Relaxed point defects in BiSiTe3 (R-3)

Each is one defect in a periodic cell, named by the atoms that it adds and removes. Nearby atoms may have rearranged, and its site needn't be the most stable one. Unless it was free, the lattice is the bulk crystal's, which may come from another functional.

One interstitial Te atom (Bi10Si10Te31, charge -4), relaxed in r2SCAN+rVV10:
51
Lattice="0 -8.4315 -7.2802 10.9528 -6.3236 0 -3.6509 -10.5393 7.2802" pbc="T T T"
Bi 7.027 -12.48 -6.995
Si 0.02 -8.442 -6.255
Te 4.489 -12.131 -5.503
Te 9.847 -16.833 -5.392
Te 9.862 -12.674 -5.382
Te 2.366 -8.668 -5.35
Te 6.237 -15.161 -5.234
Te 6.786 -10.097 -4.937
Te 1.65 -13.65 -4.778
Te 8.613 -18.913 -2.077
Te 8.686 -14.648 -2.139
Te 4.901 -16.804 -2.042
Te 4.964 -12.783 -2.029
Te 1.255 -10.653 -1.985
Te 4.826 -8.437 -1.953
Te 1.38 -6.303 -1.95
Te 8.678 -10.728 -1.911
Te 1.042 -14.819 -1.741
Si 3.623 -18.847 -1.285
Si 7.359 -12.713 -1.206
Si -0.001 -12.616 -1.088
Si 3.73 -6.327 -1.025
Bi 3.166 -2.305 -0.408
Bi 7.223 -21.046 -0.122
Bi 7.43 -16.742 -0.146
Bi 7.427 -8.555 -0.103
Bi 3.635 -14.741 0.026
Bi 3.717 -10.592 0.026
Bi 0.603 -4.014 0.017
Bi -0.045 -16.983 0.099
Bi 0.086 -8.353 0.052
Si 3.785 -18.714 1.02
Si 7.27 -12.796 1.107
Si -0.035 -12.629 1.217
Si 3.774 -6.163 1.328
Te 6.191 -18.706 1.748
Te 2.631 -8.535 1.848
Te 6.201 -10.664 1.945
Te 2.435 -16.835 2.004
Te 6.041 -14.813 1.995
Te -1.302 -14.675 1.978
Te -1.133 -10.49 1.99
Te -1.347 -6.417 1.981
Te 2.356 -12.682 2.067
Te -2.847 -12.424 4.739
Te 1.276 -10.271 5.144
Te 1.183 -14.874 5.153
Te 4.715 -12.547 5.225
Te -2.499 -8.438 5.268
Te 4.734 -16.712 5.354
Si 7.171 -16.825 5.98

One interstitial Te atom (Bi10Si10Te31, charge +3, atomic moments summing to 0.6 μB), relaxed in r2SCAN+rVV10:
51
Lattice="0 -8.4315 -7.2802 10.9528 -6.3236 0 -3.6509 -10.5393 7.2802" pbc="T T T"
Si 0 -8.473 -6.142
Te 2.283 -12.767 -5.531
Te 6.113 -10.554 -5.387
Te 2.451 -8.352 -5.391
Te 9.791 -12.71 -5.328
Te 9.93 -16.886 -5.226
Te 6.061 -14.692 -5.215
Te 3.654 -10.539 -3.645
Te 8.324 -10.515 -2.068
Te 1.246 -6.391 -2.084
Te 8.582 -18.931 -2.037
Te 1.264 -14.695 -2.043
Te 8.471 -14.694 -1.96
Te 4.834 -16.922 -1.909
Te 4.855 -12.723 -1.9
Te 1.197 -10.527 -1.904
Te 5.027 -8.308 -1.759
Si 3.644 -19.007 -1.151
Si 0.009 -12.681 -1.185
Si 7.307 -12.606 -1.15
Si 3.609 -6.303 -1.159
Bi -0.084 -4.234 -0.253
Bi 0.043 -16.772 -0.201
Bi 7.293 -21.068 -0.053
Bi 7.319 -16.872 0.042
Bi -0.068 -8.32 0.115
Bi 3.615 -14.85 0.192
Bi 7.394 -8.412 0.238
Bi 3.681 -10.509 0.26
Si 0.019 -12.612 1.139
Si 3.696 -6.345 1.145
Si 3.65 -18.94 1.173
Si 7.274 -12.64 1.175
Te -1.172 -14.696 1.9
Te 6.03 -19.008 2.023
Te 2.393 -16.927 2.034
Te 6.134 -14.718 2.043
Te -1.16 -10.559 2.028
Te -1.271 -6.261 1.989
Te 2.391 -12.655 2.079
Te 6.156 -10.567 2.125
Te 2.455 -8.34 2.054
Te -2.499 -12.615 5.14
Te 1.203 -14.851 5.21
Te 4.819 -12.63 5.238
Te 1.271 -10.532 5.193
Te -2.477 -8.469 5.228
Te 4.925 -16.928 5.275
Si 7.332 -16.869 6.093
Bi -0.024 -12.68 7.008
Bi 3.728 -14.867 7.152

One interstitial Te atom (Bi10Si10Te31, charge +1, atomic moments summing to 0.6 μB), loosely relaxed in r2SCAN+rVV10:
51
Lattice="0 -8.4315 -7.2802 10.9528 -6.3236 0 -3.6509 -10.5393 7.2802" pbc="T T T"
Si 10.748 -14.57 -6.232
Te 9.52 -12.502 -5.484
Te 6.17 -10.515 -5.506
Te 2.555 -12.834 -5.354
Te 6.162 -14.686 -5.278
Te 9.912 -16.681 -5.198
Te 1.934 -7.389 -5.149
Te 3.021 -9.774 -4.558
Te 8.529 -18.842 -2.125
Te 4.809 -16.842 -2.076
Te 1.184 -14.58 -2.129
Te 8.552 -14.64 -1.963
Te 4.948 -12.599 -2.015
Te 8.533 -10.557 -1.96
Te 1.168 -10.454 -1.887
Te 4.996 -8.412 -1.916
Te 1.239 -6.326 -1.797
Si 3.58 -18.918 -1.329
Si -0.053 -12.555 -1.23
Si 7.33 -12.598 -1.133
Si 3.689 -6.398 -1.127
Bi 0.005 -16.702 -0.266
Bi 7.206 -20.963 -0.184
Bi 7.275 -16.794 -0.075
Bi 3.636 -14.698 -0.053
Bi 3.715 -10.533 0.042
Bi 7.382 -8.376 0.091
Bi -0.014 -4.183 0.066
Bi -0.036 -8.367 0.194
Si 3.603 -18.923 0.982
Si -0.025 -12.531 1.08
Si 7.293 -12.607 1.18
Si 3.788 -6.452 1.177
Te -1.263 -14.585 1.8
Te 5.975 -18.939 1.873
Te 2.374 -16.896 1.855
Te 6.06 -14.673 1.941
Te 2.347 -12.645 1.973
Te -1.275 -10.567 2.026
Te 6.158 -10.521 2.04
Te 2.526 -8.441 2.065
Te -1.287 -6.265 2.105
Te 4.872 -16.911 5.146
Te 1.087 -14.909 5.075
Te 4.753 -12.56 5.084
Te 1.17 -10.535 5.144
Te -2.545 -8.442 5.143
Te -2.563 -12.63 5.249
Si 7.254 -16.824 6.019
Bi 3.599 -14.753 6.994
Bi -0.009 -12.79 7.09

One interstitial Te atom (Bi10Si10Te31, charge -1, atomic moments summing to 0.6 μB), loosely relaxed in r2SCAN+rVV10:
51
Lattice="0 -8.4315 -7.2802 10.9528 -6.3236 0 -3.6509 -10.5393 7.2802" pbc="T T T"
Si -0.011 -8.464 -6.37
Te 2.097 -12.487 -5.602
Te 9.727 -16.787 -5.512
Te 9.757 -12.759 -5.475
Te 5.98 -10.665 -5.434
Te 2.346 -8.453 -5.441
Te 4.844 -13.614 -3.899
Te 8.36 -10.967 -2.528
Te 1.227 -6.404 -2.025
Te 8.657 -18.874 -1.9
Te 8.379 -14.825 -1.894
Te 4.64 -8.526 -1.899
Te 4.834 -16.824 -1.827
Te 1.305 -14.597 -1.836
Te 1.317 -10.557 -1.75
Si 3.644 -18.934 -1.161
Te 4.814 -12.406 -1.23
Si 3.59 -6.362 -1.051
Si 7.338 -12.687 -1.037
Si 0.071 -12.585 -0.969
Bi 7.458 -8.654 -0.539
Bi -0.143 -4.191 -0.246
Bi 7.268 -21.075 -0.049
Bi 0.015 -16.865 -0.04
Bi 7.313 -16.894 0.132
Bi -0.015 -8.379 0.08
Bi 3.631 -14.764 0.354
Bi 3.631 -10.289 0.556
Si 3.562 -19.099 1.14
Si -0.003 -12.657 1.337
Si 7.443 -12.547 1.278
Si 3.638 -6.131 1.288
Te 6.348 -6.718 1.369
Te 5.955 -19.125 2.014
Te -1.241 -14.745 1.997
Te 6.394 -10.37 2.039
Te 2.371 -17.083 2.102
Te 6.239 -14.613 2.128
Te -1.167 -10.555 2.114
Te -1.133 -6.197 2.092
Te 2.315 -8.085 2.213
Te 2.358 -12.663 2.314
Te 4.922 -16.843 4.961
Te -2.552 -12.655 5.052
Te 1.102 -14.914 5.194
Te 4.868 -12.488 5.164
Te 1.27 -10.445 5.22
Te -2.407 -8.441 5.207
Si 7.305 -16.858 5.88
Bi 3.647 -14.854 7.045
Bi -0.089 -12.654 7.122

One interstitial Te atom (Bi10Si10Te31, charge -3, atomic moments summing to 0.6 μB), relaxed in r2SCAN+rVV10:
51
Lattice="0 -8.4315 -7.2802 10.9528 -6.3236 0 -3.6509 -10.5393 7.2802" pbc="T T T"
Bi 7.063 -12.58 -7.089
Si -0.01 -8.443 -6.264
Te 9.843 -16.841 -5.386
Te 9.811 -12.681 -5.407
Te 4.425 -11.978 -5.446
Te 2.337 -8.638 -5.381
Te 6.245 -15.081 -5.228
Te 6.821 -10.222 -4.906
Te 1.784 -13.531 -4.771
Te 8.608 -18.921 -2.077
Te 8.692 -14.665 -2.103
Te 4.892 -16.855 -2.016
Te 4.997 -12.789 -1.988
Te 1.266 -10.651 -1.976
Te 4.832 -8.435 -1.951
Te 1.379 -6.298 -1.952
Te 8.708 -10.702 -1.904
Te 1.064 -14.813 -1.77
Si 3.58 -18.887 -1.28
Si 7.401 -12.703 -1.182
Si 0 -12.625 -1.099
Si 3.736 -6.312 -1.056
Bi 7.219 -21.037 -0.108
Bi 7.417 -16.767 -0.127
Bi 7.415 -8.566 -0.075
Bi 3.644 -14.767 0.044
Bi 3.725 -10.599 0.022
Bi 0.588 -3.997 -0.011
Bi -0.064 -16.97 0.064
Bi 0.107 -8.36 0.054
Si 3.709 -18.776 1.029
Si 7.34 -12.764 1.132
Si -0.034 -12.64 1.207
Si 3.8 -6.197 1.298
Te 6.114 -18.736 1.778
Te 2.663 -8.503 1.867
Te 2.394 -16.871 2.006
Te 6.09 -14.783 1.989
Te -1.303 -14.683 1.978
Te 6.212 -10.663 1.968
Te -1.132 -10.503 1.982
Te -1.269 -6.403 2.015
Te 2.364 -12.683 2.052
Te -2.884 -12.415 4.726
Te 1.171 -14.849 5.138
Te 1.259 -10.263 5.096
Te 4.71 -16.722 5.336
Te 4.686 -12.599 5.258
Te -2.519 -8.423 5.259
Si 7.155 -16.808 5.974
Bi -0.519 -12.809 6.836

Bi in place of one Si atom (Bi11Si9Te30, charge +1), relaxed in r2SCAN+rVV10:
50
Lattice="0 -8.4315 -7.2802 10.9528 -6.3236 0 -3.6509 -10.5393 7.2802" pbc="T T T"
Bi 0.03 -8.432 -6.1
Te 6.034 -14.763 -5.284
Te 2.49 -12.686 -5.275
Te 6.123 -10.476 -5.322
Te 9.586 -17.033 -5.151
Te 9.645 -12.437 -5.124
Te 2.706 -8.443 -5.066
Te 8.546 -18.982 -1.995
Te 4.864 -16.912 -2.01
Te 1.168 -14.747 -2.009
Te 8.46 -14.728 -2.026
Te 4.899 -12.628 -2.039
Te 1.188 -10.622 -2.022
Te 8.487 -10.597 -1.956
Te 4.816 -8.4 -2.018
Te 1.249 -6.285 -2.014
Si 3.66 -18.957 -1.182
Si -0.008 -12.669 -1.168
Si 7.282 -12.661 -1.173
Si 3.644 -6.319 -1.17
Bi 3.661 -14.736 -0.055
Bi 0.002 -8.453 -0.059
Bi 3.643 -23.158 0.018
Bi 0.034 -21.061 0
Bi 7.268 -21.012 0.021
Bi 7.322 -16.841 -0.002
Bi 3.625 -10.567 0.001
Bi 7.239 -8.476 -0.002
Bi 0.081 -16.859 0.064
Bi -0.017 -4.289 0.074
Si 3.671 -18.945 1.131
Si 7.299 -12.658 1.138
Si 0.01 -12.639 1.146
Si 3.649 -6.331 1.143
Te 6.05 -18.948 2.012
Te 2.533 -16.868 2.012
Te -1.19 -14.683 1.99
Te 6.1 -14.7 1.982
Te 2.402 -12.664 1.994
Te -1.153 -10.559 1.985
Te 6.103 -10.588 1.982
Te 2.44 -8.382 1.967
Te -1.26 -6.394 1.998
Te 4.866 -16.862 5.217
Te -2.468 -12.672 5.231
Te 1.194 -14.793 5.296
Te 4.824 -12.609 5.273
Te 1.263 -10.515 5.281
Te -2.421 -8.456 5.292
Si 7.296 -16.881 5.776

Bi in place of one Si atom (Bi11Si9Te30, charge -1), relaxed in r2SCAN+rVV10:
50
Lattice="0 -8.4315 -7.2802 10.9528 -6.3236 0 -3.6509 -10.5393 7.2802" pbc="T T T"
Te 6.028 -14.753 -5.26
Te 2.526 -12.69 -5.301
Te 6.158 -10.376 -5.287
Te 9.515 -17.408 -5.154
Te 9.505 -12.187 -5.199
Te 2.939 -8.405 -5.217
Bi -0.016 -8.448 -5.149
Te 1.12 -14.742 -2.16
Te 4.931 -12.577 -2.157
Te 8.505 -19.022 -2.055
Te 4.851 -16.95 -2.102
Te 8.46 -14.672 -2.148
Te 1.168 -10.643 -2.137
Te 1.294 -6.325 -2.094
Te 4.917 -8.376 -2.009
Te 8.514 -10.505 -1.947
Si -0.046 -12.689 -1.285
Si 7.306 -12.599 -1.263
Si 3.657 -18.981 -1.208
Si 3.683 -6.317 -1.238
Bi 3.63 -14.729 -0.205
Bi -0.014 -8.443 -0.176
Bi 7.31 -16.873 -0.088
Bi 3.646 -10.538 -0.132
Bi 3.629 -23.132 0.029
Bi 0.058 -21.063 -0.008
Bi 7.27 -21.034 0.048
Bi 0.065 -16.855 0.026
Bi 7.287 -8.472 0.097
Bi -0.011 -4.292 0.09
Si -0.006 -12.654 1.033
Si 7.274 -12.69 1.047
Si 3.697 -18.891 1.107
Si 3.67 -6.322 1.079
Te 6.037 -14.718 1.842
Te 2.612 -16.77 1.94
Te 2.385 -12.669 1.86
Te 6.011 -10.686 1.931
Te -1.163 -10.581 1.899
Te 2.433 -8.379 1.855
Te 6.082 -18.813 1.977
Te -1.188 -14.668 1.978
Te -1.318 -6.559 1.958
Te 1.196 -14.811 5.185
Te 1.264 -10.518 5.235
Te 4.818 -12.64 5.258
Te 5.001 -16.864 5.545
Te -2.539 -12.557 5.54
Te -2.51 -8.6 5.552
Si 7.295 -16.89 6.672

Bi in place of one Si atom (Bi11Si9Te30, charge -3), loosely relaxed in r2SCAN+rVV10:
50
Lattice="0 -8.4315 -7.2802 10.9528 -6.3236 0 -3.6509 -10.5393 7.2802" pbc="T T T"
Te 5.974 -14.672 -5.321
Te 2.449 -12.71 -5.317
Te 9.521 -12.11 -5.286
Te 6.189 -10.352 -5.301
Te 9.533 -17.376 -5.237
Te 2.931 -8.459 -5.214
Bi -0.023 -8.408 -5.165
Te 8.324 -14.426 -2.516
Te 4.848 -16.938 -2.235
Te 1.135 -14.74 -2.087
Te 4.821 -12.47 -2.129
Te 8.58 -18.963 -2.044
Te 1.1 -10.636 -2.015
Te 8.472 -10.396 -2.007
Te 4.838 -8.403 -1.972
Te 1.157 -6.541 -1.987
Si 7.239 -12.497 -1.37
Si 3.726 -18.935 -1.233
Si -0.025 -12.707 -1.153
Si 3.549 -6.362 -1.22
Bi 7.682 -16.495 -0.327
Bi 3.73 -14.794 -0.253
Bi 3.622 -23.097 0.002
Bi 7.295 -20.909 0.026
Bi 0.096 -16.912 0.014
Bi 3.542 -10.473 -0.006
Bi -0.02 -4.388 0.003
Bi -0.434 -8.885 0.144
Bi 7.265 -8.417 0.074
Si 7.28 -12.634 0.959
Si 3.817 -18.887 1.084
Si 3.596 -6.369 1.096
Si 0.055 -12.754 1.188
Te 6.145 -14.709 1.755
Te 6.212 -18.662 1.861
Te 2.668 -16.794 1.918
Te 2.482 -12.792 1.896
Te 6.03 -10.65 1.9
Te -1.353 -6.531 1.945
Te -1.177 -14.81 1.987
Te 2.444 -8.385 2.034
Te -1.033 -10.87 2.391
Te 1.117 -14.872 5.182
Te 4.863 -12.614 5.225
Te 1.32 -10.589 5.272
Te 5.011 -16.826 5.502
Te -2.484 -8.592 5.535
Te -2.539 -12.583 5.565
Si 7.302 -16.875 6.648
Bi 0.064 -12.673 7.27

Bi in place of one Te atom (Bi11Si10Te29, charge +1), relaxed in r2SCAN+rVV10:
50
Lattice="0 -8.4315 -7.2802 10.9528 -6.3236 0 -3.6509 -10.5393 7.2802" pbc="T T T"
Bi 7.385 -12.65 -7.11
Si 0.13 -8.512 -5.944
Te 9.766 -16.942 -5.367
Te 5.973 -14.858 -5.334
Te 2.483 -12.7 -5.35
Te 9.804 -12.768 -5.166
Te 6.028 -10.386 -5.241
Bi 2.567 -8.364 -4.63
Te 1.408 -6.45 -2.477
Te 4.892 -12.64 -2.169
Te 1.123 -14.8 -2.07
Te 8.378 -14.803 -2.104
Te 1.125 -10.681 -2.071
Te 8.518 -10.611 -2.084
Te 4.949 -8.32 -2.123
Te 8.492 -19.038 -1.998
Te 4.855 -16.98 -2.004
Si 7.272 -12.667 -1.288
Si 3.685 -6.296 -1.295
Si -0.045 -12.75 -1.231
Si 3.676 -18.985 -1.05
Bi 3.621 -14.737 -0.177
Bi -0.068 -8.491 -0.185
Bi 3.649 -10.564 -0.126
Bi 7.297 -8.443 -0.07
Bi 7.26 -16.87 0.021
Bi -0.044 -4.203 -0.022
Bi 7.353 -21.074 0.086
Bi 0.041 -16.906 0.359
Si 7.28 -12.649 1.027
Si 3.596 -6.354 1.033
Si 0.055 -12.585 1.077
Si 3.695 -18.903 1.265
Te 2.396 -8.405 1.821
Te 6.072 -14.658 1.907
Te 2.454 -12.593 1.887
Te 6.087 -10.593 1.889
Te -1.113 -10.48 1.907
Te -1.291 -6.367 1.887
Te 6.079 -18.949 2.115
Te 2.648 -16.745 2.083
Te -1.126 -14.566 2.091
Te 1.263 -14.705 5.337
Te -2.494 -12.564 5.257
Te 4.996 -16.751 5.417
Te 4.859 -12.634 5.406
Te 1.296 -10.463 5.382
Te -2.325 -8.485 5.493
Si 7.39 -16.832 6.297
Bi 0.047 -12.672 7.156

Bi in place of one Te atom (Bi11Si10Te29, charge +3), relaxed in r2SCAN+rVV10:
50
Lattice="0 -8.4315 -7.2802 10.9528 -6.3236 0 -3.6509 -10.5393 7.2802" pbc="T T T"
Bi 7.38 -12.65 -7.109
Si 0.121 -8.463 -5.935
Te 9.788 -16.901 -5.335
Te 5.998 -14.813 -5.292
Te 2.449 -12.697 -5.295
Te 5.957 -10.418 -5.256
Te 9.822 -12.695 -5.19
Bi 2.49 -8.423 -4.43
Te 1.43 -6.396 -2.451
Te 8.528 -19.012 -2.088
Te 8.423 -14.79 -2.087
Te 4.881 -12.703 -2.077
Te 1.247 -10.628 -2.099
Te 4.974 -8.332 -2.071
Te 4.828 -16.949 -1.996
Te 1.159 -14.867 -2.028
Te 8.475 -10.613 -2.039
Si -0.017 -12.723 -1.329
Si 7.282 -12.696 -1.231
Si 3.706 -6.295 -1.247
Si 3.645 -18.982 -1.103
Bi -0.06 -8.436 -0.121
Bi 7.307 -21.048 -0.001
Bi 7.27 -16.896 -0.031
Bi 3.702 -14.753 -0.022
Bi 3.727 -10.55 -0.044
Bi 7.315 -8.432 0.001
Bi -0.069 -4.17 -0.015
Bi 0.035 -16.826 0.101
Si 0.097 -12.559 0.998
Si 7.283 -12.675 1.088
Si 3.614 -6.334 1.09
Si 3.626 -18.948 1.228
Te -1.102 -14.555 1.94
Te 2.459 -12.578 1.919
Te -1.104 -10.493 1.864
Te 2.424 -8.399 1.871
Te -1.267 -6.368 1.914
Te 6.119 -14.731 1.964
Te 6.118 -10.613 1.977
Te 6.022 -18.972 2.055
Te 2.488 -16.829 2.055
Te -2.525 -12.59 5.222
Te 1.28 -14.727 5.324
Te 1.264 -10.502 5.279
Te 4.83 -12.626 5.351
Te -2.415 -8.474 5.355
Te 4.99 -16.793 5.454
Si 7.405 -16.843 6.282
Bi 0.031 -12.677 7.104

Bi in place of one Te atom (Bi11Si10Te29, charge +2, atomic moments summing to 0.6 μB), relaxed in r2SCAN+rVV10:
50
Lattice="0 -8.4315 -7.2802 10.9528 -6.3236 0 -3.6509 -10.5393 7.2802" pbc="T T T"
Bi 7.379 -12.645 -7.107
Si 0.126 -8.476 -5.948
Te 9.792 -16.912 -5.339
Te 5.991 -14.823 -5.299
Te 2.475 -12.69 -5.312
Te 5.972 -10.392 -5.264
Te 9.816 -12.72 -5.183
Bi 2.557 -8.306 -4.584
Te 1.411 -6.423 -2.442
Te 8.515 -19.022 -2.053
Te 8.407 -14.791 -2.088
Te 4.897 -12.663 -2.107
Te 1.205 -10.67 -2.071
Te 4.952 -8.332 -2.083
Te 4.845 -16.964 -2.009
Te 1.141 -14.84 -2.02
Te 8.496 -10.608 -2.04
Si -0.032 -12.723 -1.264
Si 3.692 -6.3 -1.256
Si 7.285 -12.681 -1.238
Si 3.65 -18.985 -1.103
Bi 3.692 -14.75 -0.078
Bi 3.693 -10.566 -0.058
Bi -0.053 -8.476 -0.147
Bi 7.314 -21.06 0.01
Bi 7.269 -16.89 -0.014
Bi 7.302 -8.441 -0.007
Bi -0.056 -4.187 -0.007
Bi 0.041 -16.85 0.175
Si 7.29 -12.667 1.078
Si 0.075 -12.582 1.05
Si 3.609 -6.339 1.074
Si 3.647 -18.927 1.218
Te 6.107 -14.71 1.947
Te 2.458 -12.602 1.916
Te -1.113 -10.498 1.887
Te 2.412 -8.393 1.866
Te -1.269 -6.375 1.911
Te 2.56 -16.787 2.046
Te -1.128 -14.577 1.993
Te 6.111 -10.612 1.964
Te 6.034 -18.968 2.065
Te -2.528 -12.589 5.229
Te 1.268 -14.725 5.328
Te 1.272 -10.49 5.295
Te 4.985 -16.78 5.447
Te 4.832 -12.636 5.359
Te -2.384 -8.482 5.39
Si 7.395 -16.84 6.278
Bi 0.028 -12.677 7.111

Si in place of one Bi atom (Bi9Si11Te30, charge +1), relaxed in r2SCAN+rVV10:
50
Lattice="0 -8.4315 -7.2802 10.9528 -6.3236 0 -3.6509 -10.5393 7.2802" pbc="T T T"
Bi 3.629 -10.52 -7.267
Si -0.011 -8.428 -6.141
Te 9.752 -16.824 -5.316
Te 5.973 -14.865 -5.281
Te 2.479 -12.671 -5.252
Te 9.721 -12.693 -5.311
Te 6.098 -10.486 -5.274
Te 2.378 -8.398 -5.278
Te 8.563 -18.971 -2.047
Te 4.844 -16.925 -1.967
Te 1.195 -14.609 -1.979
Te 4.98 -12.694 -1.993
Te 8.528 -10.612 -2.012
Te 4.811 -8.434 -2.009
Te 8.762 -14.738 -1.822
Te 1.082 -10.366 -1.762
Te 1.097 -6.628 -1.796
Si 7.385 -12.684 -1.163
Si 3.636 -18.976 -1.126
Si -0.029 -12.575 -1.129
Si 3.572 -6.418 -1.128
Bi 7.298 -8.445 -0.058
Bi 7.257 -21.076 -0.047
Bi 7.304 -16.883 0.016
Bi -0.007 -16.813 0.027
Bi 3.642 -14.754 0.026
Si 0.005 -8.448 0.029
Bi 0.018 -4.224 -0.001
Bi 7.237 -4.247 0.002
Bi 3.7 -10.575 0.051
Si 7.366 -12.726 1.148
Si 3.644 -18.963 1.186
Si 0.014 -12.572 1.184
Si 3.579 -6.354 1.181
Te -1.047 -10.33 1.841
Te 2.206 -8.398 1.847
Te -1.119 -6.581 1.836
Te 6.048 -18.982 2.011
Te 2.467 -16.887 2.026
Te 6.115 -14.731 2.003
Te -1.258 -14.587 1.998
Te 6.238 -10.627 2.008
Te 2.395 -12.663 2.057
Te 4.881 -16.849 5.256
Te 1.038 -14.868 5.295
Te -2.473 -12.609 5.263
Te 4.752 -12.642 5.282
Te 1.242 -10.489 5.32
Te -2.457 -8.495 5.286
Si 7.278 -16.866 6.108

Si in place of one Bi atom (Bi9Si11Te30, charge -1), relaxed in r2SCAN+rVV10:
50
Lattice="0 -8.4315 -7.2802 10.9528 -6.3236 0 -3.6509 -10.5393 7.2802" pbc="T T T"
Si -0.019 -8.453 -6.12
Te 9.751 -16.832 -5.287
Te 6.015 -14.807 -5.269
Te 2.482 -12.69 -5.271
Te 9.761 -12.697 -5.284
Te 6.085 -10.482 -5.293
Te 2.374 -8.45 -5.269
Te 8.564 -18.96 -2.003
Te 4.862 -16.924 -1.969
Te 1.162 -14.707 -1.993
Te 4.919 -12.652 -1.996
Te 8.492 -10.627 -1.978
Te 4.803 -8.409 -1.992
Te 8.599 -14.721 -1.915
Te 1.115 -10.496 -1.895
Te 1.197 -6.45 -1.928
Si 3.649 -18.961 -1.135
Si 7.312 -12.69 -1.143
Si 0.001 -12.62 -1.148
Si 3.598 -6.351 -1.15
Bi 7.278 -21.054 -0.003
Bi -0.003 -16.854 0.04
Bi 7.405 -16.815 0.026
Bi 3.657 -14.746 -0.026
Bi 3.581 -10.515 0.03
Bi 7.289 -8.461 0.005
Si 0 -8.449 -0.012
Bi 0.003 -4.348 0.021
Bi 7.276 -4.243 0.025
Si 3.658 -18.972 1.178
Si 7.335 -12.656 1.165
Si -0.004 -12.605 1.16
Si 3.618 -6.355 1.157
Te -1.069 -10.451 1.922
Te 2.306 -8.368 1.901
Te -1.21 -6.47 1.936
Te 6.043 -18.986 2.028
Te 2.487 -16.896 2.02
Te -1.223 -14.655 2
Te 6.11 -14.698 1.993
Te 2.383 -12.671 2.02
Te 6.146 -10.587 2.011
Te 4.897 -16.859 5.281
Te 1.15 -14.828 5.295
Te -2.504 -12.626 5.269
Te 4.788 -12.622 5.291
Te 1.255 -10.503 5.3
Te -2.46 -8.499 5.312
Si 7.29 -16.881 6.128
Bi -0.044 -12.651 7.253

Si in place of one Te atom (Bi10Si11Te29, charge +2), relaxed in r2SCAN+rVV10:
50
Lattice="0 -8.4315 -7.2802 10.9528 -6.3236 0 -3.6509 -10.5393 7.2802" pbc="T T T"
Bi 3.738 -10.581 -7.243
Bi 7.381 -12.649 -7.067
Si 0.147 -8.465 -5.629
Te 5.97 -14.833 -5.272
Te 2.485 -12.706 -5.26
Te 9.698 -16.892 -5.24
Te 6.111 -10.409 -5.196
Te 9.804 -12.632 -5.15
Si 2.083 -8.591 -4.004
Te 1.404 -6.448 -2.481
Te 8.459 -19.032 -2.168
Te 1.168 -14.728 -2.207
Te 4.797 -16.981 -2.071
Te 8.424 -14.723 -2.111
Te 4.91 -12.616 -2.115
Te 1.232 -10.504 -2.142
Te 4.927 -8.334 -2.125
Te 8.53 -10.553 -2.006
Si -0.098 -12.648 -1.429
Si 7.296 -12.626 -1.258
Si 3.648 -19.031 -1.154
Si 3.675 -6.324 -1.245
Bi 0.141 -16.723 -0.224
Bi 7.236 -16.889 -0.116
Bi 3.703 -14.735 -0.105
Bi 3.75 -10.516 -0.068
Bi -0.11 -8.392 -0.076
Bi 7.297 -21.066 -0.015
Bi 7.268 -8.41 -0.037
Bi -0.082 -4.138 0.107
Si 0.062 -12.558 0.899
Si 7.256 -12.678 1.056
Si 3.599 -6.358 1.088
Si 3.666 -18.927 1.162
Te -1.089 -14.586 1.826
Te 2.417 -12.601 1.826
Te -1.148 -10.521 1.817
Te 2.479 -16.83 1.947
Te 6.064 -14.744 1.873
Te 2.402 -8.415 1.878
Te 6.069 -18.929 1.988
Te 6.08 -10.634 1.962
Te -1.336 -6.422 1.986
Te 1.272 -10.607 5.239
Te 4.8 -12.697 5.319
Te 1.223 -14.709 5.409
Te -2.476 -12.617 5.429
Te -2.475 -8.565 5.377
Te 5.104 -16.814 5.576
Si -3.48 -10.568 6.55

Si in place of one Te atom (Bi10Si11Te29, charge -2), relaxed in r2SCAN+rVV10:
50
Lattice="0 -8.4315 -7.2802 10.9528 -6.3236 0 -3.6509 -10.5393 7.2802" pbc="T T T"
Bi 3.488 -10.287 -7.039
Si 0.254 -8.42 -6.088
Te 9.808 -16.765 -5.336
Te 6.041 -14.754 -5.313
Te 2.487 -12.678 -5.267
Te 9.81 -12.705 -5.343
Te 6.137 -10.477 -5.283
Si 2.437 -8.445 -5.22
Te 1.166 -14.703 -2.075
Te 1.271 -6.321 -2.05
Te 8.583 -18.931 -2.027
Te 4.853 -16.942 -1.995
Te 8.463 -14.716 -2.026
Te 4.918 -12.642 -2.019
Te 1.208 -10.573 -1.999
Te 8.525 -10.604 -1.992
Te 4.82 -8.43 -2.015
Si 3.612 -18.985 -1.177
Si 0.029 -12.666 -1.2
Si 7.304 -12.642 -1.16
Si 3.679 -6.306 -1.23
Bi 3.529 -14.791 -0.081
Bi 0.002 -8.403 -0.055
Bi 7.314 -21.134 -0.019
Bi 7.312 -16.881 0.012
Bi 3.672 -10.544 -0.011
Bi 7.322 -8.401 -0.042
Bi 0.039 -4.183 0.024
Bi -0.157 -17.12 0.294
Si 3.661 -18.971 1.138
Si 0.001 -12.668 1.118
Si 3.659 -6.29 1.087
Si 7.307 -12.661 1.153
Te 2.464 -8.347 1.937
Te 6.054 -18.99 1.977
Te 2.509 -16.914 2.024
Te -1.227 -14.674 2.027
Te 6.08 -14.697 1.957
Te 2.388 -12.682 1.977
Te -1.147 -10.58 1.977
Te 6.158 -10.571 1.986
Te -1.261 -6.352 2.01
Te 1.208 -14.842 5.189
Te 4.916 -16.847 5.269
Te -2.457 -12.604 5.308
Te 4.819 -12.614 5.255
Te 1.241 -10.505 5.283
Te -2.409 -8.523 5.325
Si 7.298 -16.872 6.176
Bi 3.591 -14.735 7.214
